Relaxed structures from a DFT study of iPr-amd adsorbed on Co/Si-terminated CoSi(100)

They can include metastable forms and reference structures, such as a clean host or a free molecule. Learned potentials proposed many of the starting structures, and made any amorphous part.

A slab (C8Co64H17N2Si64), relaxed in rev-vdW-DF2 with the first 64 atoms held:
155
Lattice="12.4992 0 0 0 12.4992 0 0 0 25" pbc="T T F"
Co 0 2.219 6
Co 6.25 2.219 6
Co 3.125 5.344 6
Co 9.374 5.344 6
Co 0 8.469 6
Co 6.25 8.469 6
Co 3.125 11.594 6
Co 9.374 11.594 6
Si 0.983 0 6.055
Si 7.232 0 6.055
Si 4.107 3.125 6.055
Si 10.357 3.125 6.055
Si 0.983 6.25 6.055
Si 7.232 6.25 6.055
Si 4.107 9.374 6.055
Si 10.357 9.374 6.055
Si 4.687 0.58 6.874
Si 10.937 0.58 6.874
Co 2.468 1.562 6.929
Co 8.718 1.562 6.929
Si 1.562 3.704 6.874
Si 7.812 3.704 6.874
Co 5.593 4.687 6.929
Co 11.842 4.687 6.929
Si 4.687 6.829 6.874
Si 10.937 6.829 6.874
Co 2.468 7.812 6.929
Co 8.718 7.812 6.929
Si 1.562 9.954 6.874
Si 7.812 9.954 6.874
Co 5.593 10.937 6.929
Co 11.842 10.937 6.929
Co 4.687 2.468 8.21
Co 10.937 2.468 8.21
Co 1.562 5.593 8.21
Co 7.812 5.593 8.21
Co 4.687 8.718 8.21
Co 10.937 8.718 8.21
Co 1.562 11.842 8.21
Co 7.812 11.842 8.21
Si 0.58 1.562 8.264
Si 6.829 1.562 8.264
Si 3.704 4.687 8.264
Si 9.954 4.687 8.264
Si 0.58 7.812 8.264
Si 6.829 7.812 8.264
Si 3.704 10.937 8.264
Si 9.954 10.937 8.264
Co 5.344 0 9.139
Co 11.594 0 9.139
Si 3.125 0.983 9.084
Si 9.374 0.983 9.084
Co 2.219 3.125 9.139
Co 8.469 3.125 9.139
Si 0 4.107 9.084
Si 6.25 4.107 9.084
Co 5.344 6.25 9.139
Co 11.594 6.25 9.139
Si 3.125 7.232 9.084
Si 9.374 7.232 9.084
Co 2.219 9.374 9.139
Co 8.469 9.374 9.139
Si 0 10.357 9.084
Si 6.25 10.357 9.084
Co 0.007 2.214 10.426
Co 6.262 2.218 10.427
Co 3.139 5.342 10.428
Co 9.387 5.353 10.429
Co 0.018 8.465 10.421
Co 6.268 8.47 10.424
Co 3.137 11.588 10.426
Co 9.384 11.587 10.426
Si 4.109 3.128 10.492
Si 10.354 3.121 10.494
Si 0.987 6.248 10.493
Si 7.236 6.255 10.496
Si 4.115 9.371 10.492
Si 10.36 9.373 10.481
Si 0.981 12.497 10.489
Si 7.229 12.491 10.495
Si 4.695 0.577 11.289
Si 10.938 0.567 11.3
Co 2.478 1.54 11.303
Co 8.725 1.536 11.309
Si 1.566 3.695 11.302
Si 7.818 3.699 11.306
Co 5.613 4.666 11.314
Co 11.859 4.653 11.309
Si 4.698 6.823 11.304
Si 10.956 6.816 11.298
Co 2.492 7.788 11.31
Co 8.728 7.817 11.344
Si 1.57 9.945 11.3
Si 7.826 9.939 11.329
Co 5.616 10.896 11.334
Co 11.859 10.906 11.305
Co 4.732 2.502 12.612
Co 10.973 2.477 12.615
Co 1.613 5.614 12.612
Co 7.858 5.618 12.618
Co 4.752 8.741 12.609
Co 10.994 8.73 12.589
Co 7.827 11.84 12.609
Co 1.601 11.867 12.609
Si 0.596 1.537 12.845
Si 3.736 4.674 12.845
Si 9.989 4.663 12.847
Si 0.62 7.796 12.846
Si 6.861 7.812 12.842
Si 3.728 10.926 12.795
Si 9.956 10.899 12.793
Si 6.861 1.546 12.859
Si 3.216 0.948 13.444
Co 2.208 3.071 13.405
Co 8.462 3.074 13.41
Co 5.341 6.204 13.412
Co 11.602 6.191 13.399
Co 2.219 9.33 13.407
Co 11.564 12.432 13.406
Co 5.33 12.466 13.366
Si 9.443 0.923 13.462
Si 0.098 4.064 13.472
Si 6.348 4.075 13.474
Si 3.228 7.205 13.47
Si 9.49 7.159 13.456
Si 0.1 10.313 13.463
Co 8.5 9.275 13.554
Si 6.364 10.297 13.63
H 4.19 10.224 15.202
H 10.451 9.184 15.285
N 6.204 10.091 15.447
N 8.454 9.551 15.465
H 4.988 12.453 15.898
H 10.236 11.52 15.999
C 9.783 9.4 16.13
C 7.35 9.843 16.139
C 4.871 10.289 16.069
H 9.449 7.294 16.553
H 4.676 8.181 16.566
C 4.669 11.696 16.638
C 10.335 10.7 16.727
H 3.599 11.862 16.84
H 11.409 10.566 16.932
C 9.89 8.176 17.044
C 4.407 9.159 16.993
H 3.309 9.199 17.064
H 10.955 7.957 17.222
C 7.313 9.858 17.646
H 5.223 11.883 17.57
H 9.859 11.017 17.666
H 9.407 8.305 18.021
H 7.035 8.861 18.019
H 4.804 9.225 18.014
H 6.582 10.577 18.022
H 8.285 10.11 18.068

A slab (C8Co64H17N2Si64), relaxed in rev-vdW-DF2 with the first 64 atoms held:
155
Lattice="12.4992 0 0 0 12.4992 0 0 0 25" pbc="T T F"
Co 0 2.219 6
Co 6.25 2.219 6
Co 3.125 5.344 6
Co 9.374 5.344 6
Co 0 8.469 6
Co 6.25 8.469 6
Co 3.125 11.594 6
Co 9.374 11.594 6
Si 0.983 0 6.055
Si 7.232 0 6.055
Si 4.107 3.125 6.055
Si 10.357 3.125 6.055
Si 0.983 6.25 6.055
Si 7.232 6.25 6.055
Si 4.107 9.374 6.055
Si 10.357 9.374 6.055
Si 4.687 0.58 6.874
Si 10.937 0.58 6.874
Co 2.468 1.562 6.929
Co 8.718 1.562 6.929
Si 1.562 3.704 6.874
Si 7.812 3.704 6.874
Co 5.593 4.687 6.929
Co 11.842 4.687 6.929
Si 4.687 6.829 6.874
Si 10.937 6.829 6.874
Co 2.468 7.812 6.929
Co 8.718 7.812 6.929
Si 1.562 9.954 6.874
Si 7.812 9.954 6.874
Co 5.593 10.937 6.929
Co 11.842 10.937 6.929
Co 4.687 2.468 8.21
Co 10.937 2.468 8.21
Co 1.562 5.593 8.21
Co 7.812 5.593 8.21
Co 4.687 8.718 8.21
Co 10.937 8.718 8.21
Co 1.562 11.842 8.21
Co 7.812 11.842 8.21
Si 0.58 1.562 8.264
Si 6.829 1.562 8.264
Si 3.704 4.687 8.264
Si 9.954 4.687 8.264
Si 0.58 7.812 8.264
Si 6.829 7.812 8.264
Si 3.704 10.937 8.264
Si 9.954 10.937 8.264
Co 5.344 0 9.139
Co 11.594 0 9.139
Si 3.125 0.983 9.084
Si 9.374 0.983 9.084
Co 2.219 3.125 9.139
Co 8.469 3.125 9.139
Si 0 4.107 9.084
Si 6.25 4.107 9.084
Co 5.344 6.25 9.139
Co 11.594 6.25 9.139
Si 3.125 7.232 9.084
Si 9.374 7.232 9.084
Co 2.219 9.374 9.139
Co 8.469 9.374 9.139
Si 0 10.357 9.084
Si 6.25 10.357 9.084
Co 0.013 2.219 10.427
Co 6.257 2.214 10.426
Co 9.389 5.342 10.428
Co 3.137 5.353 10.43
Co 0.018 8.47 10.424
Co 6.268 8.465 10.421
Co 3.135 11.587 10.426
Co 9.386 11.589 10.425
Si 4.105 3.122 10.494
Si 10.358 3.128 10.493
Si 7.236 6.248 10.493
Si 0.987 6.255 10.497
Si 4.11 9.373 10.481
Si 10.364 9.371 10.491
Si 0.979 12.491 10.494
Si 7.231 12.498 10.49
Si 4.688 0.568 11.3
Si 10.944 0.578 11.289
Co 2.476 1.537 11.309
Co 8.729 1.539 11.306
Si 1.569 3.7 11.306
Si 7.816 3.694 11.302
Co 5.61 4.654 11.31
Co 11.863 4.666 11.313
Si 4.705 6.816 11.299
Si 10.948 6.823 11.303
Co 2.478 7.817 11.346
Co 8.741 7.789 11.309
Si 1.577 9.937 11.328
Si 7.819 9.945 11.3
Co 5.61 10.907 11.305
Co 11.865 10.896 11.333
Co 4.724 2.478 12.615
Co 10.982 2.504 12.612
Co 1.609 5.619 12.619
Co 7.862 5.614 12.611
Co 4.744 8.731 12.589
Co 11 8.74 12.608
Co 1.576 11.839 12.604
Co 7.851 11.867 12.61
Si 6.846 1.537 12.845
Si 3.74 4.665 12.848
Si 9.985 4.673 12.844
Si 0.611 7.811 12.847
Si 6.869 7.797 12.845
Si 3.706 10.901 12.79
Si 9.978 10.927 12.797
Si 0.612 1.547 12.858
Si 9.471 0.947 13.45
Co 2.213 3.075 13.41
Co 8.458 3.071 13.406
Co 5.353 6.192 13.4
Co 11.59 6.204 13.411
Co 8.469 9.33 13.406
Co 5.315 12.433 13.406
Co 11.582 12.467 13.361
Si 3.193 0.922 13.462
Si 0.1 4.076 13.474
Si 6.347 4.064 13.472
Si 3.241 7.165 13.462
Si 9.476 7.204 13.465
Si 6.349 10.315 13.463
Co 2.248 9.277 13.558
Si 0.107 10.294 13.618
H 10.44 10.193 15.209
H 4.223 9.331 15.265
N 12.463 10.162 15.437
N 2.214 9.629 15.461
C 3.551 9.507 16.118
C 1.132 10.006 16.123
C 11.124 10.224 16.076
H 3.878 11.659 16.142
H 11.102 12.395 16.151
H 11.008 8.068 16.277
H 3.324 7.367 16.418
C 4.086 10.784 16.777
C 10.809 11.543 16.787
C 10.777 8.963 16.874
H 5.181 10.696 16.864
C 3.668 8.249 16.982
H 9.722 11.613 16.952
H 9.695 8.96 17.082
H 4.724 8.087 17.244
C 1.164 10.367 17.586
H 1.328 11.452 17.683
H 11.298 8.88 17.837
H 3.69 10.977 17.782
H 11.305 11.653 17.761
H 3.092 8.297 17.917
H 1.962 9.851 18.12
H 0.22 10.133 18.078

A slab (C8Co64H17N2Si64), relaxed in rev-vdW-DF2 with the first 64 atoms held:
155
Lattice="12.4992 0 0 0 12.4992 0 0 0 25" pbc="T T F"
Co 0 2.219 6
Co 6.25 2.219 6
Co 3.125 5.344 6
Co 9.374 5.344 6
Co 0 8.469 6
Co 6.25 8.469 6
Co 3.125 11.594 6
Co 9.374 11.594 6
Si 0.983 0 6.055
Si 7.232 0 6.055
Si 4.107 3.125 6.055
Si 10.357 3.125 6.055
Si 0.983 6.25 6.055
Si 7.232 6.25 6.055
Si 4.107 9.374 6.055
Si 10.357 9.374 6.055
Si 4.687 0.58 6.874
Si 10.937 0.58 6.874
Co 2.468 1.562 6.929
Co 8.718 1.562 6.929
Si 1.562 3.704 6.874
Si 7.812 3.704 6.874
Co 5.593 4.687 6.929
Co 11.842 4.687 6.929
Si 4.687 6.829 6.874
Si 10.937 6.829 6.874
Co 2.468 7.812 6.929
Co 8.718 7.812 6.929
Si 1.562 9.954 6.874
Si 7.812 9.954 6.874
Co 5.593 10.937 6.929
Co 11.842 10.937 6.929
Co 4.687 2.468 8.21
Co 10.937 2.468 8.21
Co 1.562 5.593 8.21
Co 7.812 5.593 8.21
Co 4.687 8.718 8.21
Co 10.937 8.718 8.21
Co 1.562 11.842 8.21
Co 7.812 11.842 8.21
Si 0.58 1.562 8.264
Si 6.829 1.562 8.264
Si 3.704 4.687 8.264
Si 9.954 4.687 8.264
Si 0.58 7.812 8.264
Si 6.829 7.812 8.264
Si 3.704 10.937 8.264
Si 9.954 10.937 8.264
Co 5.344 0 9.139
Co 11.594 0 9.139
Si 3.125 0.983 9.084
Si 9.374 0.983 9.084
Co 2.219 3.125 9.139
Co 8.469 3.125 9.139
Si 0 4.107 9.084
Si 6.25 4.107 9.084
Co 5.344 6.25 9.139
Co 11.594 6.25 9.139
Si 3.125 7.232 9.084
Si 9.374 7.232 9.084
Co 2.219 9.374 9.139
Co 8.469 9.374 9.139
Si 0 10.357 9.084
Si 6.25 10.357 9.084
Co 0.009 2.212 10.426
Co 6.261 2.214 10.425
Co 3.132 5.339 10.426
Co 9.387 5.343 10.427
Co 0.012 8.478 10.429
Co 6.264 8.467 10.428
Co 3.143 11.59 10.421
Co 9.393 11.595 10.424
Si 4.107 3.123 10.49
Si 10.353 3.116 10.494
Si 0.98 6.247 10.494
Si 7.234 6.252 10.493
Si 4.111 9.372 10.493
Si 10.361 9.38 10.497
Si 0.985 12.497 10.481
Si 7.239 12.496 10.491
Si 4.694 0.571 11.3
Si 10.951 0.563 11.328
Co 2.485 1.532 11.305
Co 8.74 1.521 11.333
Si 1.563 3.692 11.3
Si 7.82 3.702 11.289
Co 5.605 4.664 11.306
Co 11.85 4.661 11.309
Si 4.691 6.819 11.302
Si 10.944 6.824 11.306
Co 2.485 7.778 11.31
Co 8.738 7.79 11.313
Si 1.58 9.941 11.299
Si 7.823 9.947 11.303
Co 5.616 10.913 11.308
Co 11.852 10.942 11.346
Co 4.727 2.493 12.61
Co 10.95 2.464 12.605
Co 1.599 5.602 12.615
Co 7.857 5.628 12.612
Co 4.737 8.738 12.611
Co 10.984 8.743 12.619
Co 1.62 11.856 12.589
Co 7.875 11.864 12.606
Si 0.581 1.527 12.79
Si 6.853 1.553 12.797
Si 3.721 4.661 12.845
Si 0.615 7.789 12.848
Si 6.86 7.798 12.844
Si 3.744 10.921 12.845
Si 9.986 10.936 12.846
Si 9.986 4.671 12.859
Co 2.19 3.058 13.406
Co 8.457 3.091 13.363
Co 5.333 6.195 13.406
Co 11.587 6.199 13.41
Co 2.228 9.317 13.4
Co 8.465 9.329 13.411
Co 5.344 12.454 13.405
Si 3.225 0.941 13.464
Si 0.068 4.047 13.462
Si 6.346 4.071 13.451
Si 3.222 7.189 13.472
Si 9.474 7.2 13.474
Si 0.116 10.29 13.462
Si 6.35 10.328 13.464
Si 9.48 0.917 13.619
Co 11.623 12.401 13.558
H 7.311 0.767 15.205
H 1.099 12.471 15.264
N 9.334 0.774 15.436
N 11.588 0.253 15.461
C 0.426 0.141 16.117
C 10.503 0.622 16.124
C 7.993 0.804 16.074
H 0.733 2.296 16.145
H 7.925 2.972 16.168
H 7.92 11.143 16.254
H 0.215 10.499 16.417
C 0.951 1.422 16.778
C 7.65 2.109 16.797
H 2.046 1.344 16.864
C 7.672 12.028 16.86
H 6.562 2.154 16.962
C 0.553 11.382 16.98
H 6.591 12 17.069
H 1.612 11.228 17.24
C 10.531 0.978 17.588
H 10.686 2.065 17.688
H 0.553 1.61 17.783
H 8.144 2.221 17.771
H 8.196 11.946 17.822
H 12.479 11.426 17.916
H 11.331 0.467 18.122
H 9.587 0.737 18.078

A slab (C8Co64H17N2Si64), relaxed in rev-vdW-DF2 with the first 64 atoms held:
155
Lattice="12.4992 0 0 0 12.4992 0 0 0 25" pbc="T T F"
Co 0 2.219 6
Co 6.25 2.219 6
Co 3.125 5.344 6
Co 9.374 5.344 6
Co 0 8.469 6
Co 6.25 8.469 6
Co 3.125 11.594 6
Co 9.374 11.594 6
Si 0.983 0 6.055
Si 7.232 0 6.055
Si 4.107 3.125 6.055
Si 10.357 3.125 6.055
Si 0.983 6.25 6.055
Si 7.232 6.25 6.055
Si 4.107 9.374 6.055
Si 10.357 9.374 6.055
Si 4.687 0.58 6.874
Si 10.937 0.58 6.874
Co 2.468 1.562 6.929
Co 8.718 1.562 6.929
Si 1.562 3.704 6.874
Si 7.812 3.704 6.874
Co 5.593 4.687 6.929
Co 11.842 4.687 6.929
Si 4.687 6.829 6.874
Si 10.937 6.829 6.874
Co 2.468 7.812 6.929
Co 8.718 7.812 6.929
Si 1.562 9.954 6.874
Si 7.812 9.954 6.874
Co 5.593 10.937 6.929
Co 11.842 10.937 6.929
Co 4.687 2.468 8.21
Co 10.937 2.468 8.21
Co 1.562 5.593 8.21
Co 7.812 5.593 8.21
Co 4.687 8.718 8.21
Co 10.937 8.718 8.21
Co 1.562 11.842 8.21
Co 7.812 11.842 8.21
Si 0.58 1.562 8.264
Si 6.829 1.562 8.264
Si 3.704 4.687 8.264
Si 9.954 4.687 8.264
Si 0.58 7.812 8.264
Si 6.829 7.812 8.264
Si 3.704 10.937 8.264
Si 9.954 10.937 8.264
Co 5.344 0 9.139
Co 11.594 0 9.139
Si 3.125 0.983 9.084
Si 9.374 0.983 9.084
Co 2.219 3.125 9.139
Co 8.469 3.125 9.139
Si 0 4.107 9.084
Si 6.25 4.107 9.084
Co 5.344 6.25 9.139
Co 11.594 6.25 9.139
Si 3.125 7.232 9.084
Si 9.374 7.232 9.084
Co 2.219 9.374 9.139
Co 8.469 9.374 9.139
Si 0 10.357 9.084
Si 6.25 10.357 9.084
Co 0.012 2.214 10.426
Co 6.259 2.212 10.426
Co 3.137 5.343 10.427
Co 9.381 5.338 10.426
Co 0.015 8.467 10.428
Co 6.262 8.478 10.429
Co 3.143 11.595 10.424
Co 9.393 11.59 10.421
Si 4.104 3.116 10.495
Si 10.356 3.123 10.489
Si 7.23 6.246 10.494
Si 0.984 6.252 10.492
Si 4.111 9.38 10.496
Si 10.361 9.373 10.493
Si 0.99 12.496 10.492
Si 7.235 12.497 10.481
Si 4.701 0.564 11.329
Si 10.944 0.57 11.3
Co 2.491 1.522 11.334
Co 8.735 1.532 11.305
Si 1.571 3.701 11.289
Si 7.813 3.692 11.3
Co 5.6 4.661 11.309
Co 11.853 4.665 11.304
Si 4.694 6.824 11.306
Si 10.941 6.819 11.302
Co 2.488 7.79 11.314
Co 8.735 7.778 11.309
Si 1.573 9.947 11.304
Si 7.831 9.941 11.298
Co 5.603 10.942 11.344
Co 11.866 10.913 11.31
Co 4.702 2.466 12.609
Co 10.976 2.493 12.609
Co 1.607 5.627 12.612
Co 7.849 5.602 12.615
Co 4.734 8.743 12.618
Co 10.987 8.738 12.612
Co 1.627 11.865 12.608
Co 7.87 11.855 12.589
Si 6.831 1.525 12.793
Si 0.604 1.552 12.796
Si 9.97 4.661 12.845
Si 0.611 7.798 12.845
Si 6.865 7.788 12.847
Si 3.736 10.937 12.842
Si 9.994 10.92 12.846
Si 3.736 4.67 12.86
Co 2.206 3.091 13.366
Co 8.44 3.057 13.406
Si 0.092 4.073 13.444
Co 5.337 6.199 13.41
Co 11.583 6.196 13.405
Co 2.216 9.329 13.412
Co 8.478 9.316 13.399
Co 11.594 12.454 13.406
Si 9.474 0.939 13.463
Si 6.318 4.048 13.462
Si 3.224 7.2 13.474
Si 9.472 7.189 13.472
Si 0.103 10.33 13.469
Si 6.365 10.284 13.457
Si 3.239 0.922 13.63
Co 5.376 12.4 13.555
H 1.063 0.822 15.199
H 7.328 12.317 15.285
N 3.079 0.712 15.447
N 5.329 0.18 15.465
H 1.832 3.056 15.913
H 7.108 2.156 15.992
C 6.659 0.035 16.13
C 4.225 0.468 16.139
C 1.742 0.891 16.068
H 1.573 11.276 16.55
C 1.519 2.29 16.646
H 6.33 10.429 16.564
C 7.209 1.338 16.723
H 0.446 2.441 16.844
H 8.283 1.207 16.928
C 6.772 11.314 17.048
C 1.292 12.248 16.984
H 0.193 12.274 17.056
H 7.837 11.098 17.224
C 4.189 0.486 17.646
H 2.064 2.478 17.582
H 6.732 1.657 17.66
H 3.448 1.196 18.021
H 6.292 11.448 18.027
H 3.925 11.986 18.022
H 1.689 12.311 18.004
H 5.157 0.753 18.067
